Relaxed structures from a DFT study of the aqueous cleavage of the Si-N bond of SiCl(OH)2-NHSiH3 (a cluster model of nitride with leftover Cl) by OH⁻; 3 further explicit waters

They can include metastable forms and fragments. Learned potentials proposed many of the starting structures.

The reactants' complex (1 Cl, 13 H, 1 N, 6 O and 2 Si atoms, charge -1, singlet), relaxed in B3LYP-D4 in a continuum of water:
23
pbc="F F F"
O -0.641 1.589 -0.76
Si -1.22 0.976 0.577
O -1.808 -0.559 0.492
Cl -2.928 2.119 1.167
N -0.14 0.979 1.916
Si 0.24 -0.326 2.982
O -0.812 -1.943 -1.601
O 1.893 1.029 -1.208
O -1.166 0.39 -3.054
O 1.797 -1.645 -0.699
H 0.136 -1.91 -1.329
H -1.477 -1.116 -0.265
H 0.342 1.858 2.107
H -0.961 -0.866 3.671
H 0.883 -1.469 2.276
H 1.19 0.183 4.002
H -0.907 -1.204 -2.248
H 2.432 1.534 -0.582
H 0.939 1.289 -1.01
H -0.977 0.898 -2.205
H -0.44 0.616 -3.652
H 1.888 -0.666 -0.838
H 1.735 -1.755 0.262

The products' complex (1 Cl, 13 H, 1 N, 6 O and 2 Si atoms, charge -1, singlet), relaxed in B3LYP-D4 in a continuum of water:
23
pbc="F F F"
O 1.589 1.101 -0.238
Si 0.035 0.931 -0.72
O -0.131 2.041 -1.917
Cl -1.153 1.664 0.906
N 2.309 -0.771 1.653
Si 2.241 -0.133 3.272
O -0.456 -0.534 -1.049
O -0.097 -2.431 0.759
O -2.507 1.793 -3.236
O -2.731 -0.763 -2.325
H 1.9 0.446 0.457
H -0.977 2.006 -2.432
H 3.214 -1.146 1.36
H 3.216 0.979 3.376
H 0.866 0.372 3.495
H 2.556 -1.123 4.339
H 1.58 -1.461 1.423
H -0.787 -2.312 1.428
H -0.265 -1.707 0.083
H -2.691 0.853 -2.974
H -2.408 1.774 -4.2
H -1.87 -0.711 -1.797
H -3.431 -0.867 -1.663

An intermediate (1 Cl, 13 H, 1 N, 6 O and 2 Si atoms, charge -1, singlet), relaxed in B3LYP-D4 in a continuum of water:
23
pbc="F F F"
O -2.082 -1.594 -0.481
Si -0.593 -0.941 -0.098
O -0.009 -1.202 1.441
Cl 0.25 -3.255 -0.523
N 0.476 -0.458 -1.378
Si 1.218 -1.312 -2.696
O 2.745 0.659 0.31
O 0.753 2.316 1.433
O -2.574 1.091 2.633
O -1.156 0.671 0.294
H -2.807 -0.967 -0.334
H -0.154 -0.445 2.029
H 2.123 0.158 -0.254
H 0.314 -2.207 -3.458
H 2.449 -2.05 -2.331
H 1.637 -0.229 -3.635
H 0.38 0.539 -1.584
H 0.649 2.215 2.391
H 2.15 1.286 0.778
H -2.131 1.844 3.051
H -2.081 0.954 1.79
H 0.031 1.766 1.043
H -1.587 1.16 -0.421
